Relaxed structures from a DFT study of Nb on Rh's site at the coherent twin boundary on (111) in Rh (Fm-3m)

They can include metastable forms and reference structures, such as a clean host or a free molecule. Learned potentials proposed many of the starting structures, and made any amorphous part.

A guest at one site (NbRh191), relaxed in r2SCAN:
192
Lattice="8.0634 -4.6554 0 0 9.3109 0 0 0 35.1183" pbc="T T T"
Rh 5.377 -0.001 -0.003
Rh 2.688 4.658 -0.003
Rh 8.062 4.654 -0.003
Rh 5.376 -3.104 2.188
Rh 1.345 -0.774 2.185
Rh 4.031 -0.774 2.185
Rh 6.717 -0.774 2.185
Rh 0.002 1.552 2.185
Rh 2.688 1.552 2.194
Rh 5.374 1.552 2.185
Rh 1.345 3.878 2.185
Rh 4.031 3.878 2.185
Rh 6.722 3.881 2.185
Rh 0 6.207 2.188
Rh 2.688 6.204 2.185
Rh 6.724 -3.876 4.386
Rh 5.37 -1.55 4.386
Rh 8.047 -1.542 4.356
Rh 1.345 0.777 4.39
Rh 4.03 0.777 4.39
Rh 6.715 0.78 4.386
Rh 2.688 3.102 4.39
Rh 5.392 3.113 4.356
Rh 1.342 5.426 4.386
Rh 4.033 5.426 4.386
Rh 2.688 7.74 4.356
Rh 0.006 7.761 4.386
Rh 6.72 -2.326 6.572
Rh -0.001 0 6.575
Rh 2.688 0.002 6.587
Rh 5.376 0 6.575
Rh 8.062 -0.001 6.572
Rh 1.346 2.326 6.587
Rh 4.03 2.326 6.587
Rh 6.719 2.33 6.572
Rh 2.688 4.656 6.575
Rh 5.377 4.654 6.572
Rh 1.346 6.983 6.572
Rh 4.03 6.983 6.572
Rh 5.376 -3.104 8.777
Rh 8.058 -3.106 8.777
Rh 4.037 -0.78 8.777
Rh 6.721 -0.777 8.777
Rh 5.382 1.55 8.777
Nb 2.688 1.552 8.777
Rh 1.343 3.886 8.777
Rh 4.033 3.886 8.777
Rh 6.718 3.879 8.777
Rh 0 6.207 8.777
Rh 2.688 6.209 8.777
Rh 1.339 8.531 8.777
Rh 6.72 -2.326 10.983
Rh -0.001 0 10.979
Rh 2.688 0.002 10.968
Rh 5.376 0 10.979
Rh 8.062 -0.001 10.983
Rh 1.346 2.326 10.968
Rh 4.03 2.326 10.968
Rh 6.719 2.33 10.983
Rh 2.688 4.656 10.979
Rh 5.377 4.654 10.983
Rh 1.346 6.983 10.983
Rh 4.03 6.983 10.983
Rh 6.724 -3.876 13.169
Rh 5.37 -1.55 13.169
Rh 8.047 -1.542 13.198
Rh 1.345 0.777 13.165
Rh 4.03 0.777 13.165
Rh 6.715 0.78 13.169
Rh 2.688 3.102 13.165
Rh 5.392 3.113 13.198
Rh 1.342 5.426 13.169
Rh 4.033 5.426 13.169
Rh 2.688 7.74 13.198
Rh 0.006 7.761 13.169
Rh 5.376 -3.104 15.367
Rh 1.345 -0.774 15.369
Rh 4.031 -0.774 15.369
Rh 6.717 -0.774 15.369
Rh 0.002 1.552 15.369
Rh 2.688 1.552 15.36
Rh 5.374 1.552 15.369
Rh 1.345 3.878 15.369
Rh 4.031 3.878 15.369
Rh 6.722 3.881 15.369
Rh 0 6.207 15.367
Rh 2.688 6.204 15.369
Rh 4.032 -2.328 17.564
Rh 6.719 -2.328 17.564
Rh 2.688 0.001 17.561
Rh 5.377 -0.001 17.558
Rh 1.345 2.327 17.561
Rh 4.031 2.327 17.561
Rh 6.72 2.328 17.564
Rh 0 4.656 17.564
Rh 2.688 4.658 17.558
Rh 5.376 4.656 17.564
Rh 8.062 4.654 17.558
Rh 1.344 6.983 17.564
Rh 6.72 -3.88 19.755
Rh 2.688 -1.551 19.756
Rh 5.376 -1.552 19.755
Rh 1.345 0.777 19.756
Rh 4.031 0.777 19.756
Rh 6.719 0.776 19.755
Rh 0 3.103 19.756
Rh 2.688 3.102 19.756
Rh 5.375 3.103 19.756
Rh 1.344 5.431 19.755
Rh 4.032 5.431 19.755
Rh 0 7.759 19.755
Rh 5.376 -3.104 21.951
Rh 1.344 -0.776 21.951
Rh 4.032 -0.776 21.951
Rh 6.719 -0.776 21.95
Rh 0 1.552 21.951
Rh 2.688 1.552 21.954
Rh 5.376 1.552 21.951
Rh 1.344 3.88 21.951
Rh 4.032 3.88 21.951
Rh 6.72 3.88 21.95
Rh 0 6.207 21.951
Rh 2.688 6.207 21.95
Rh 4.032 -2.328 24.137
Rh 6.72 -2.328 24.137
Rh 0 0 24.137
Rh 2.688 0 24.138
Rh 5.376 0 24.137
Rh 1.344 2.328 24.138
Rh 4.032 2.328 24.138
Rh 6.719 2.328 24.137
Rh 0 4.655 24.137
Rh 2.688 4.656 24.137
Rh 5.376 4.655 24.137
Rh 1.344 6.983 24.137
Rh 6.719 -3.879 26.336
Rh 2.688 -1.552 26.336
Rh 5.376 -1.552 26.336
Rh 1.344 0.776 26.336
Rh 4.031 0.776 26.336
Rh 6.72 0.776 26.336
Rh 0 3.104 26.336
Rh 2.688 3.103 26.336
Rh 5.376 3.104 26.336
Rh 1.344 5.432 26.336
Rh 4.032 5.432 26.336
Rh 0 7.759 26.336
Rh 4.032 -2.328 28.536
Rh 6.72 -2.328 28.536
Rh 0 0 28.535
Rh 2.688 0 28.535
Rh 5.376 0 28.535
Rh 1.344 2.328 28.535
Rh 4.032 2.328 28.535
Rh 6.719 2.328 28.536
Rh 0 4.655 28.536
Rh 2.688 4.656 28.535
Rh 5.376 4.655 28.536
Rh 1.344 6.983 28.536
Rh 5.376 -3.104 30.721
Rh 1.344 -0.776 30.722
Rh 4.032 -0.776 30.722
Rh 6.719 -0.776 30.723
Rh 0 1.552 30.722
Rh 2.688 1.552 30.719
Rh 5.376 1.552 30.722
Rh 1.344 3.88 30.722
Rh 4.032 3.88 30.722
Rh 6.72 3.88 30.723
Rh 0 6.207 30.721
Rh 2.688 6.207 30.723
Rh 6.72 -3.88 32.917
Rh 2.688 -1.551 32.916
Rh 5.376 -1.552 32.917
Rh 1.345 0.777 32.917
Rh 4.031 0.777 32.917
Rh 6.719 0.776 32.917
Rh 0 3.103 32.916
Rh 2.688 3.102 32.917
Rh 5.375 3.103 32.916
Rh 1.344 5.431 32.917
Rh 4.032 5.431 32.917
Rh 0 7.759 32.917
Rh 4.032 -2.328 35.109
Rh 6.719 -2.328 35.109
Rh 2.688 0.001 35.111
Rh 1.345 2.327 35.111
Rh 4.031 2.327 35.111
Rh 6.72 2.328 35.109
Rh 0 4.656 35.109
Rh 5.376 4.656 35.109
Rh 1.344 6.983 35.109

A guest at one site (NbRh191), relaxed in r2SCAN:
192
Lattice="8.0634 -4.6554 0 0 9.3109 0 0 0 35.1183" pbc="T T T"
Rh 5.361 -3.095 2.163
Rh 1.342 -0.775 2.19
Rh 4.027 -0.772 2.19
Rh 6.719 -0.781 2.19
Rh 0 1.55 2.19
Rh 2.702 1.56 2.163
Rh 5.381 1.554 2.19
Rh 1.345 3.874 2.19
Rh 4.036 3.883 2.19
Rh 6.721 3.881 2.19
Rh 0 6.191 2.163
Rh 2.683 6.209 2.19
Rh 6.72 -3.88 4.385
Rh 2.688 -1.552 4.389
Rh 5.373 -1.552 4.386
Rh 1.343 0.776 4.385
Rh 4.033 0.778 4.386
Rh 6.721 0.774 4.386
Rh 0 3.103 4.389
Rh 2.691 3.104 4.386
Rh 5.376 3.104 4.389
Rh 1.343 5.429 4.386
Rh 4.03 5.434 4.386
Rh 0 7.76 4.385
Rh 4.032 -2.328 6.576
Rh 6.723 -2.335 6.577
Nb 0 0 6.615
Rh 2.68 0.001 6.577
Rh 5.376 0 6.578
Rh 1.34 2.321 6.577
Rh 4.031 2.328 6.576
Rh 6.724 2.334 6.577
Rh 0 4.656 6.576
Rh 2.688 4.655 6.578
Rh 5.383 4.656 6.577
Rh 1.34 6.99 6.577
Rh 5.375 -3.103 8.781
Rh 1.365 -0.788 8.786
Rh 4.035 -0.776 8.779
Rh 6.718 -0.773 8.779
Rh 5.374 1.549 8.779
Rh 0 1.576 8.786
Rh 2.688 1.552 8.781
Rh 1.346 3.882 8.779
Rh 4.028 3.88 8.779
Rh 6.699 3.867 8.786
Rh 0 6.207 8.781
Rh 2.689 6.204 8.779
Rh 4.029 -2.326 10.984
Rh 6.713 -2.329 10.988
Rh 0 0 10.978
Rh 2.69 0.007 10.988
Rh 5.376 0 10.985
Rh 1.35 2.326 10.988
Rh 4.035 2.33 10.984
Rh 6.724 2.323 10.988
Rh 0 4.652 10.984
Rh 2.688 4.655 10.985
Rh 5.374 4.662 10.988
Rh 1.339 6.978 10.988
Rh 6.72 -3.88 13.17
Rh 2.687 -1.551 13.171
Rh 5.374 -1.551 13.173
Rh 1.343 0.776 13.17
Rh 4.034 0.777 13.173
Rh 6.72 0.774 13.173
Rh 0 3.103 13.171
Rh 2.69 3.105 13.173
Rh 5.376 3.104 13.171
Rh 1.344 5.429 13.173
Rh 4.03 5.433 13.173
Rh 0 7.76 13.17
Rh 5.376 -3.104 15.367
Rh 1.344 -0.776 15.366
Rh 4.032 -0.776 15.366
Rh 6.72 -0.776 15.366
Rh 0 1.551 15.366
Rh 2.688 1.552 15.367
Rh 5.375 1.552 15.366
Rh 1.344 3.88 15.366
Rh 4.031 3.879 15.366
Rh 6.72 3.88 15.366
Rh 0 6.207 15.367
Rh 2.688 6.207 15.366
Rh 4.032 -2.328 17.56
Rh 6.72 -2.328 17.561
Rh 0 0 17.561
Rh 2.688 0 17.561
Rh 5.376 0 17.56
Rh 1.344 2.327 17.561
Rh 4.032 2.328 17.56
Rh 6.72 2.328 17.561
Rh 0 4.655 17.56
Rh 2.688 4.655 17.56
Rh 5.376 4.656 17.561
Rh 1.344 6.983 17.561
Rh 6.72 -3.88 19.755
Rh 2.688 -1.552 19.754
Rh 5.376 -1.552 19.754
Rh 1.344 0.776 19.755
Rh 4.032 0.776 19.754
Rh 6.719 0.776 19.754
Rh 0 3.104 19.754
Rh 2.688 3.104 19.754
Rh 5.376 3.104 19.754
Rh 1.344 5.431 19.754
Rh 4.032 5.431 19.754
Rh 0 7.759 19.755
Rh 5.376 -3.104 21.95
Rh 4.032 -0.776 21.95
Rh 6.72 -0.776 21.95
Rh 2.688 1.552 21.95
Rh 5.375 1.552 21.95
Rh 1.344 3.88 21.95
Rh 4.032 3.879 21.95
Rh 0 6.207 21.95
Rh 2.688 6.207 21.95
Rh 1.344 -0.776 21.95
Rh 0 1.552 21.95
Rh 6.72 3.88 21.95
Rh 4.032 -2.328 24.136
Rh 6.72 -2.328 24.136
Rh 0 0 24.136
Rh 2.688 0 24.136
Rh 5.376 0 24.136
Rh 1.344 2.328 24.136
Rh 4.032 2.328 24.136
Rh 6.719 2.328 24.136
Rh 0 4.655 24.136
Rh 2.688 4.655 24.136
Rh 5.376 4.655 24.136
Rh 1.344 6.983 24.136
Rh 6.72 -3.88 26.335
Rh 2.688 -1.552 26.335
Rh 5.376 -1.552 26.335
Rh 1.343 0.776 26.335
Rh 4.032 0.776 26.335
Rh 6.719 0.776 26.335
Rh 0 3.104 26.335
Rh 2.688 3.104 26.335
Rh 5.375 3.104 26.335
Rh 1.344 5.431 26.335
Rh 4.032 5.431 26.335
Rh 0 7.76 26.335
Rh 4.031 -2.327 28.535
Rh 6.719 -2.328 28.534
Rh 0 0 28.532
Rh 2.688 0 28.534
Rh 5.376 0 28.534
Rh 1.344 2.328 28.534
Rh 4.032 2.328 28.535
Rh 6.719 2.328 28.534
Rh 0 4.655 28.535
Rh 2.688 4.655 28.534
Rh 5.375 4.655 28.534
Rh 1.344 6.983 28.534
Rh 5.376 -3.104 30.72
Rh 1.343 -0.775 30.719
Rh 4.031 -0.776 30.721
Rh 6.72 -0.776 30.721
Rh 0 1.551 30.719
Rh 2.687 1.552 30.72
Rh 5.376 1.552 30.721
Rh 1.344 3.879 30.721
Rh 4.032 3.879 30.721
Rh 6.72 3.88 30.719
Rh 0 6.208 30.72
Rh 2.688 6.208 30.721
Rh 6.72 -3.88 32.916
Rh 2.689 -1.553 32.919
Rh 5.375 -1.552 32.914
Rh 1.344 0.776 32.916
Rh 4.032 0.776 32.914
Rh 6.72 0.775 32.914
Rh 0 3.105 32.919
Rh 2.688 3.104 32.914
Rh 5.374 3.103 32.919
Rh 1.344 5.431 32.914
Rh 4.031 5.432 32.914
Rh 0 7.759 32.916
Rh 4.03 -2.327 35.11
Rh 6.72 -2.328 35.107
Rh 0 0 35.114
Rh 2.687 0 35.107
Rh 5.376 0 35.111
Rh 1.343 2.327 35.107
Rh 4.033 2.329 35.11
Rh 6.72 2.328 35.107
Rh 0 4.654 35.11
Rh 2.688 4.655 35.111
Rh 5.376 4.655 35.107
Rh 1.344 6.984 35.107

A guest at one site (NbRh191), relaxed in r2SCAN:
192
Lattice="8.0634 -4.6554 0 0 9.3109 0 0 0 35.1183" pbc="T T T"
Rh 5.374 -3.101 2.19
Rh 8.062 -3.103 2.186
Rh 4.032 -0.776 2.192
Rh 6.716 -0.776 2.19
Rh 2.689 1.552 2.186
Rh 5.377 1.555 2.19
Rh 1.344 3.879 2.192
Rh 4.035 3.879 2.19
Rh 6.72 3.88 2.192
Rh 0.002 6.204 2.19
Rh 2.686 6.204 2.19
Rh 1.344 8.534 2.186
Rh 6.725 -3.879 4.39
Rh 5.375 -1.552 4.39
Rh 2.685 -1.548 4.39
Nb 1.344 0.776 4.386
Rh 4.027 0.776 4.39
Rh 6.72 0.776 4.389
Rh 0.002 3.099 4.39
Rh 2.686 3.099 4.39
Rh 5.376 3.104 4.39
Rh 1.344 5.431 4.39
Rh 4.032 5.431 4.389
Rh 0.003 7.763 4.39
Rh 4.035 -2.327 6.58
Rh 6.719 -2.328 6.578
Rh 0.003 0.002 6.583
Rh 2.685 0.002 6.583
Rh 5.377 -0.003 6.58
Rh 1.344 2.324 6.583
Rh 4.032 2.328 6.578
Rh 6.717 2.328 6.58
Rh 0.002 4.658 6.58
Rh 2.686 4.658 6.58
Rh 5.375 4.653 6.58
Rh 1.344 6.983 6.578
Rh 1.344 -0.776 8.782
Rh 4.045 -0.784 8.81
Rh 6.724 -0.776 8.781
Rh 5.373 1.548 8.781
Rh 0 1.552 8.782
Rh 2.688 1.552 8.782
Rh 8.062 1.556 8.781
Rh 1.344 3.895 8.81
Rh 4.027 3.879 8.781
Rh 6.706 3.872 8.81
Rh 2.69 6.211 8.781
Rh 5.378 6.204 8.781
Rh 4.034 -2.329 10.987
Rh 6.72 -2.328 10.984
Rh 0 0 10.981
Rh 2.688 0 10.981
Rh 5.378 -0.001 10.987
Rh 1.344 2.328 10.981
Rh 4.031 2.327 10.984
Rh 6.718 2.326 10.987
Rh 0 4.658 10.987
Rh 2.688 4.658 10.987
Rh 5.373 4.655 10.987
Rh 1.344 6.984 10.984
Rh 6.72 -3.879 13.171
Rh 2.687 -1.551 13.171
Rh 5.375 -1.552 13.173
Rh 1.344 0.776 13.168
Rh 4.031 0.776 13.171
Rh 6.72 0.776 13.168
Rh 0 3.103 13.171
Rh 2.688 3.103 13.171
Rh 5.376 3.104 13.173
Rh 1.344 5.431 13.173
Rh 4.032 5.431 13.168
Rh 0.001 7.759 13.171
Rh 5.376 -3.104 15.366
Rh 1.344 -0.776 15.366
Rh 4.032 -0.776 15.366
Rh 6.72 -0.776 15.366
Rh 0 1.552 15.366
Rh 2.688 1.552 15.366
Rh 5.375 1.552 15.366
Rh 1.344 3.88 15.366
Rh 4.031 3.879 15.366
Rh 6.719 3.879 15.366
Rh 0 6.208 15.366
Rh 2.688 6.208 15.366
Rh 4.032 -2.328 17.56
Rh 6.72 -2.328 17.561
Rh 0 0 17.56
Rh 2.688 0 17.56
Rh 5.376 0 17.56
Rh 1.344 2.328 17.56
Rh 4.031 2.328 17.561
Rh 6.719 2.328 17.56
Rh 0 4.656 17.56
Rh 2.688 4.656 17.56
Rh 5.375 4.655 17.56
Rh 1.344 6.984 17.561
Rh 6.72 -3.879 19.754
Rh 2.688 -1.552 19.754
Rh 5.376 -1.552 19.754
Rh 1.344 0.776 19.755
Rh 4.032 0.776 19.754
Rh 6.72 0.776 19.754
Rh 0 3.104 19.754
Rh 2.688 3.104 19.754
Rh 5.376 3.104 19.754
Rh 1.344 5.431 19.754
Rh 4.032 5.431 19.754
Rh 0 7.759 19.754
Rh 5.376 -3.104 21.949
Rh 1.344 -0.776 21.949
Rh 4.032 -0.776 21.949
Rh 6.72 -0.776 21.949
Rh 0 1.552 21.949
Rh 2.688 1.552 21.949
Rh 5.376 1.552 21.949
Rh 1.344 3.88 21.949
Rh 4.032 3.879 21.949
Rh 6.719 3.879 21.949
Rh 0 6.207 21.949
Rh 2.688 6.207 21.949
Rh 4.032 -2.328 24.135
Rh 6.719 -2.328 24.134
Rh 0 0 24.135
Rh 2.688 0 24.135
Rh 5.376 0 24.135
Rh 1.344 2.328 24.135
Rh 4.032 2.328 24.134
Rh 6.719 2.328 24.135
Rh 0 4.656 24.135
Rh 2.688 4.656 24.135
Rh 5.375 4.655 24.135
Rh 1.344 6.983 24.134
Rh 6.72 -3.879 26.333
Rh 2.688 -1.552 26.333
Rh 5.375 -1.552 26.335
Rh 1.344 0.776 26.331
Rh 4.032 0.776 26.333
Rh 6.72 0.776 26.334
Rh 0 3.103 26.333
Rh 2.688 3.103 26.333
Rh 5.376 3.104 26.335
Rh 1.344 5.431 26.335
Rh 4.032 5.431 26.334
Rh 0 7.759 26.333
Rh 4.032 -2.327 28.533
Rh 6.72 -2.328 28.532
Rh 0.001 0 28.532
Rh 2.687 0 28.532
Rh 5.375 0 28.533
Rh 1.344 2.327 28.532
Rh 4.031 2.327 28.532
Rh 6.72 2.328 28.533
Rh 0 4.655 28.533
Rh 2.688 4.655 28.533
Rh 5.376 4.655 28.533
Rh 1.344 6.984 28.532
Rh 5.375 -3.103 30.717
Rh 1.344 -0.776 30.718
Rh 4.033 -0.777 30.722
Rh 6.719 -0.776 30.717
Rh 0 1.552 30.718
Rh 2.687 1.552 30.718
Rh 5.376 1.552 30.717
Rh 1.344 3.881 30.722
Rh 4.032 3.88 30.717
Rh 6.718 3.879 30.722
Rh 0 6.207 30.717
Rh 2.688 6.207 30.717
Rh 6.72 -3.879 32.911
Rh 2.687 -1.551 32.911
Rh 5.373 -1.551 32.913
Rh 1.344 0.776 32.918
Rh 4.031 0.776 32.911
Rh 6.72 0.776 32.915
Rh 0 3.103 32.911
Rh 2.688 3.103 32.911
Rh 5.378 3.105 32.913
Rh 1.344 5.429 32.913
Rh 4.032 5.431 32.915
Rh 0 7.76 32.911
Rh 6.704 -2.319 35.084
Rh 0.001 0.001 35.11
Rh 2.687 0.001 35.11
Rh 5.371 0.004 35.113
Rh 8.062 -0.005 35.113
Rh 1.344 2.326 35.11
Rh 4.047 2.336 35.084
Rh 6.725 2.329 35.113
Rh 2.689 4.65 35.113
Rh 5.38 4.659 35.113
Rh 1.344 6.966 35.084
Rh 4.026 6.985 35.113

A guest at one site (NbRh191), relaxed in r2SCAN:
192
Lattice="8.0634 -4.6554 0 0 9.3109 0 0 0 35.1183" pbc="T T T"
Rh 5.376 -3.104 2.193
Rh 1.347 -0.771 2.193
Rh 4.029 -0.771 2.193
Rh 6.719 -0.776 2.193
Rh 0.006 1.551 2.193
Nb 2.688 1.552 2.19
Rh 5.37 1.551 2.193
Rh 1.347 3.875 2.193
Rh 4.028 3.875 2.193
Rh 6.72 3.88 2.193
Rh 0 6.207 2.193
Rh 2.688 6.207 2.193
Rh 2.688 -1.552 4.391
Rh 5.378 -1.551 4.394
Rh 1.343 0.775 4.396
Rh 4.033 0.775 4.396
Rh 6.72 0.773 4.394
Rh 0 3.104 4.391
Rh 2.688 3.105 4.396
Rh 5.375 3.104 4.391
Rh 8.061 3.104 4.394
Rh 1.346 5.433 4.394
Rh 4.03 5.433 4.394
Rh 6.719 5.429 4.394
Rh 4.033 -2.322 6.581
Rh 6.724 -2.332 6.581
Rh 2.688 0.002 6.584
Rh 5.391 -0.009 6.609
Rh 1.346 2.327 6.584
Rh 4.03 2.327 6.584
Rh 6.715 2.324 6.581
Rh 8.048 4.646 6.609
Rh 0.006 4.653 6.581
Rh 2.688 4.673 6.609
Rh 5.37 4.653 6.581
Rh 1.343 6.989 6.581
Rh 5.376 -3.104 8.783
Rh 1.344 -0.776 8.789
Rh 4.032 -0.776 8.789
Rh 6.718 -0.775 8.787
Rh 0 1.552 8.789
Rh 2.688 1.552 8.782
Rh 5.376 1.552 8.789
Rh 1.343 3.88 8.789
Rh 4.032 3.88 8.789
Rh 6.721 3.88 8.787
Rh 0 6.207 8.783
Rh 2.688 6.206 8.787
Rh 6.72 -2.326 10.984
Rh 0 0 10.987
Rh 2.688 0.001 10.985
Rh 5.376 0 10.987
Rh 8.062 -0.001 10.984
Rh 1.344 2.327 10.985
Rh 4.031 2.327 10.985
Rh 6.719 2.329 10.984
Rh 2.688 4.655 10.987
Rh 5.377 4.655 10.984
Rh 1.345 6.983 10.984
Rh 4.031 6.983 10.984
Rh 6.719 -3.88 13.171
Rh 2.688 -1.552 13.17
Rh 5.376 -1.552 13.171
Rh 1.344 0.776 13.171
Rh 4.032 0.776 13.171
Rh 6.72 0.776 13.171
Rh 0 3.104 13.17
Rh 2.688 3.104 13.171
Rh 5.376 3.104 13.17
Rh 1.344 5.432 13.171
Rh 4.032 5.432 13.171
Rh 0 7.759 13.171
Rh 5.376 -3.104 15.366
Rh 1.344 -0.776 15.365
Rh 4.032 -0.776 15.365
Rh 6.72 -0.776 15.366
Rh 0 1.552 15.365
Rh 2.688 1.552 15.365
Rh 5.376 1.552 15.365
Rh 1.344 3.879 15.365
Rh 4.032 3.879 15.365
Rh 6.72 3.88 15.366
Rh 0 6.207 15.366
Rh 2.688 6.207 15.366
Rh 4.032 -2.328 17.559
Rh 6.72 -2.328 17.559
Rh 0 0 17.559
Rh 2.688 0 17.559
Rh 5.376 0 17.559
Rh 1.344 2.328 17.559
Rh 4.032 2.328 17.559
Rh 6.719 2.328 17.559
Rh 0 4.655 17.559
Rh 2.688 4.656 17.559
Rh 5.376 4.655 17.559
Rh 1.344 6.983 17.559
Rh 6.72 -3.88 19.753
Rh 2.688 -1.552 19.753
Rh 5.376 -1.552 19.753
Rh 1.344 0.776 19.752
Rh 4.032 0.776 19.752
Rh 6.719 0.776 19.753
Rh 0 3.104 19.753
Rh 2.688 3.104 19.752
Rh 5.376 3.104 19.753
Rh 1.344 5.431 19.753
Rh 4.032 5.431 19.753
Rh 0 7.759 19.753
Rh 5.376 -3.104 21.947
Rh 1.344 -0.776 21.947
Rh 4.031 -0.776 21.947
Rh 6.719 -0.776 21.947
Rh 0 1.552 21.947
Rh 2.688 1.552 21.947
Rh 5.376 1.552 21.947
Rh 1.344 3.879 21.947
Rh 4.032 3.879 21.947
Rh 6.72 3.88 21.947
Rh 0 6.207 21.947
Rh 2.688 6.207 21.947
Rh 4.032 -2.328 24.133
Rh 6.72 -2.328 24.133
Rh 0 0 24.133
Rh 2.688 0 24.132
Rh 5.376 0 24.133
Rh 1.344 2.328 24.132
Rh 4.032 2.328 24.132
Rh 6.719 2.328 24.133
Rh 0 4.655 24.133
Rh 2.688 4.656 24.133
Rh 5.376 4.655 24.133
Rh 1.344 6.983 24.133
Rh 6.72 -3.879 26.331
Rh 2.688 -1.551 26.331
Rh 5.375 -1.552 26.331
Rh 1.345 0.776 26.33
Rh 4.031 0.776 26.33
Rh 6.719 0.776 26.331
Rh 0.001 3.103 26.331
Rh 2.688 3.102 26.33
Rh 5.375 3.103 26.331
Rh 1.344 5.431 26.331
Rh 4.032 5.431 26.331
Rh 0 7.759 26.331
Rh 4.032 -2.328 28.528
Rh 6.719 -2.327 28.528
Rh 2.688 0.001 28.529
Rh 5.377 -0.001 28.532
Rh 1.344 2.327 28.529
Rh 4.031 2.327 28.529
Rh 6.72 2.328 28.528
Rh 0 4.656 28.528
Rh 2.688 4.658 28.532
Rh 5.376 4.656 28.528
Rh 8.062 4.654 28.532
Rh 1.344 6.983 28.528
Rh 5.376 -3.104 30.716
Rh 1.344 -0.776 30.713
Rh 4.031 -0.776 30.713
Rh 6.718 -0.775 30.715
Rh 0 1.552 30.713
Rh 2.688 1.552 30.72
Rh 5.375 1.552 30.713
Rh 1.344 3.879 30.713
Rh 4.032 3.879 30.713
Rh 6.721 3.881 30.715
Rh 0 6.207 30.716
Rh 2.688 6.205 30.715
Rh 6.724 -3.876 32.915
Rh 5.37 -1.55 32.915
Rh 8.048 -1.543 32.888
Rh 1.345 0.777 32.913
Rh 4.03 0.777 32.913
Rh 6.715 0.78 32.915
Rh 2.688 3.102 32.913
Rh 5.391 3.113 32.888
Rh 1.343 5.425 32.915
Rh 4.033 5.425 32.915
Rh 2.688 7.741 32.888
Rh 0.006 7.761 32.915
Rh 6.718 -2.325 35.112
Rh 0 0 35.114
Rh 2.688 -0.001 35.109
Rh 5.375 0 35.114
Rh 8.06 0 35.112
Rh 1.343 2.328 35.109
Rh 4.033 2.328 35.109
Rh 6.721 2.331 35.112
Rh 2.688 4.655 35.114
Rh 5.379 4.655 35.112
Rh 1.346 6.981 35.112
Rh 4.03 6.981 35.112
